Relaxed structures: Sc6RuTe2

In Sc6RuTe2, every Te atom was replaced by S or Se. Each began in the structure of Sc6RuTe2, and the atoms and the lattice relaxed within its symmetry.

Sc6RuTe2 (P-62m), relaxed in OFR2 (VASP):
{"group": "P-62m", "cell": {"a": 7.685, "c": 3.806}, "sites": [["Ru", "1a", 0, 0, 0], ["Sc", "3f", 0, 0.6119, 0], ["Sc", "3g", 0, 0.2391, 0.5], ["Te", "2d", "1/3", "2/3", 0.5]]}

Sc6RuS2 (P-62m), unstable to distortion according to a learned potential, relaxed in PBEsol (VASP):
{"group": "P-62m", "cell": {"a": 7.187, "c": 3.659}, "sites": [["Ru", "1a", 0, 0, 0], ["S", "2d", "1/3", "2/3", 0.5], ["Sc", "3f", 0, 0.5937, 0], ["Sc", "3g", 0, 0.2555, 0.5]]}

Sc6RuS2 (P-62m), unstable to distortion according to a learned potential, relaxed in OFR2 (VASP):
{"group": "P-62m", "cell": {"a": 7.218, "c": 3.7}, "sites": [["Ru", "1a", 0, 0, 0], ["S", "2d", "1/3", "2/3", 0.5], ["Sc", "3f", 0, 0.5961, 0], ["Sc", "3g", 0, 0.2546, 0.5]]}

Sc6RuSe2 (P-62m), relaxed in OFR2 (VASP):
{"group": "P-62m", "cell": {"a": 7.402, "c": 3.728}, "sites": [["Ru", "1a", 0, 0, 0], ["Sc", "3f", 0, 0.601, 0], ["Sc", "3g", 0, 0.2483, 0.5], ["Se", "2d", "1/3", "2/3", 0.5]]}

Sc6RuSe2 (P-62m), held on the lattice of Sc6RuTe2, relaxed in r2SCAN (VASP):
{"group": "P-62m", "cell": {"a": 7.741, "c": 3.849}, "sites": [["Ru", "1a", 0, 0, 0], ["Sc", "3f", 0, 0.6072, 0], ["Sc", "3g", 0, 0.2423, 0.5], ["Se", "2d", "1/3", "2/3", 0.5]]}

Sc6RuSe2 (P-62m), held on the lattice of Sc6RuTe2, relaxed in PBEsol (VASP):
{"group": "P-62m", "cell": {"a": 7.667, "c": 3.774}, "sites": [["Ru", "1a", 0, 0, 0], ["Sc", "3f", 0, 0.604, 0], ["Sc", "3g", 0, 0.2441, 0.5], ["Se", "2d", "1/3", "2/3", 0.5]]}

Sc6RuSe2 (P-62m), held on the lattice of Sc6RuTe2, relaxed in OFR2 (VASP):
{"group": "P-62m", "cell": {"a": 7.685, "c": 3.807}, "sites": [["Ru", "1a", 0, 0, 0], ["Sc", "3f", 0, 0.6057, 0], ["Sc", "3g", 0, 0.2436, 0.5], ["Se", "2d", "1/3", "2/3", 0.5]]}
